Relaxed surfaces of AsB6N4 (P3)

Miller indices refer to the conventional cell with roughly a = 5.0 Å, c = 33.1 Å. A slab's termination, or an adsorbate's site, needn't be the most stable one. Unless it was free, the lattice is the bulk crystal's, which may come from another functional.

A (0001) slab (6 As, 36 B and 24 N atoms), relaxed in r2SCAN with the first 34 atoms held:
66
Lattice="4.9774 0 0 -2.4887 4.3105 0 0 0 44.4945" pbc="T T F"
As 0 2.874 14.092
B 0 1.065 15.27
B -1.566 3.778 15.27
B 1.566 3.778 15.27
B 1.446 0.835 16.363
B 3.532 0.835 16.363
B 2.489 2.641 16.363
B 0 1.669 17.005
B -1.043 3.476 17.005
B 1.043 3.476 17.005
B 0.921 0.532 18.097
B 4.057 0.532 18.097
B 2.489 3.247 18.097
As 2.489 1.437 19.275
As 0 2.874 21.636
As -0.7 1.652 23.606
As 1.409 2.878 23.606
As -0.708 4.091 23.606
N 1.244 0.718 27.218
N 3.733 0.718 27.218
B 0 1.437 27.221
B 2.489 1.437 27.22
N 0 2.874 27.229
N 2.489 2.874 27.218
B -1.244 3.592 27.221
B 1.244 3.592 27.221
B 1.244 0.718 30.667
B 3.733 0.718 30.667
N 0 1.437 30.666
N 2.489 1.437 30.665
B 0 2.874 30.667
B 2.489 2.874 30.667
N -1.244 3.592 30.666
N 1.244 3.592 30.666
N 1.244 0.718 6.951
N 3.733 0.718 6.951
B 0 1.437 6.953
B 2.489 1.437 6.952
N 0 2.874 6.951
N 2.489 2.874 6.951
B -1.244 3.592 6.953
B 1.244 3.592 6.953
B 1.244 0.718 10.396
B 3.733 0.718 10.396
N 0 1.437 10.394
N 2.489 1.437 10.405
B 0 2.874 10.398
B 2.489 2.874 10.396
N -1.245 3.592 10.394
N 1.245 3.592 10.394
N 1.244 0.718 34.111
N 3.733 0.718 34.111
B 0 1.437 34.111
B 2.489 1.437 34.111
N 0 2.874 34.111
N 2.489 2.874 34.111
B -1.244 3.592 34.111
B 1.244 3.592 34.111
B 1.244 0.718 37.556
B 3.733 0.718 37.556
N 0 1.437 37.557
N 2.489 1.437 37.557
B 0 2.874 37.556
B 2.489 2.874 37.556
N -1.244 3.592 37.557
N 1.244 3.592 37.557
